Relaxed point defects in K2Os2O9 (P-1)

Each is one defect in a periodic cell, named by the atoms that it adds and removes. Nearby atoms may have rearranged, and its site needn't be the most stable one. Unless it was free, the lattice is the bulk crystal's, which may come from another functional.

One O vacancy (K12O53Os12, net moment 2 μB), relaxed in r2SCAN:
77
Lattice="8.2942 -7.0644 0.0127 -0.2242 -4.9249 -10.0624 8.9541 12.091 10.0069" pbc="T T T"
K 6.587 -9.177 -8.218
O 4.766 -6.943 -7.558
K 6.572 -5.053 -6.746
O 9.152 -9.26 -6.62
Os 9.825 -7.863 -5.842
O 8.718 -6.517 -5.8
O 4.349 -3.659 -5.825
O 5.931 -7.795 -5.596
O 3.26 -0.846 -5.588
O 2.215 -4.197 -4.569
O 7.966 -4.02 -4.601
O 6.715 -1.234 -4.282
O 5.134 -5.401 -4.157
O 10.903 -5.225 -4.222
Os 3.918 -4.151 -4.199
Os 9.663 -3.991 -4.2
O 1.197 -1.23 -4.183
O 5.643 2.455 -3.521
K 7.226 -6.879 -3.258
O 4.395 -2.741 -3.321
O 10.099 -2.618 -3.241
K 4.343 0.006 -3.247
O 9.011 -4.922 -2.607
K 7.062 -2.815 -2.06
K 12.706 -2.637 -1.913
O 8.439 1.995 -1.624
O 11.285 -5.074 -1.474
O 5.567 -5.172 -1.446
O 6.479 0.065 -1.413
O 12.16 -0.004 -1.301
O 0.884 -0.011 -1.235
O 14.979 -1.045 -0.861
Os 9.762 -5.515 -0.785
O 3.62 -1.086 -0.798
Os 12.778 1.538 -0.813
O 9.165 -0.895 -0.747
Os 7.152 1.434 -0.615
O 5.899 2.612 -0.447
O 8.589 -4.344 -0.262
O 11.634 2.701 -0.214
O 5.406 -2.636 0.132
O 10.958 -2.555 0.125
O 8.413 4.417 0.167
O 13.402 1.089 0.748
Os 7.291 5.628 0.712
Os 4.292 -1.457 0.78
Os 9.822 -1.422 0.784
O 2.072 1.2 0.796
O 7.799 1.183 0.962
O 4.938 0.125 1.112
O 16.196 0.117 1.172
O 10.459 0.084 1.345
O 5.77 5.169 1.4
O 11.458 5.311 1.392
O 8.321 -1.885 1.505
K 4.237 2.838 1.945
K 9.99 2.981 2.007
O 10.64 -2.202 2.524
O 8.057 5.053 2.533
O 12.715 2.852 3.027
K 10.037 6.959 3.075
K 12.48 -0.11 3.219
O 6.829 2.898 3.275
O 15.002 1.386 4.084
Os 13.183 4.11 4.122
Os 7.406 4.25 4.186
O 10.362 1.516 4.28
O 11.98 5.348 4.29
O 6.314 5.618 4.271
O 9.105 4.241 4.573
O 8.578 6.969 5.506
O 12.841 3.298 5.63
Os 7.215 8.008 5.659
O 7.729 9.383 6.562
K 10.417 5.18 6.778
O 12.222 7.115 7.466
K 10.458 9.285 8.08
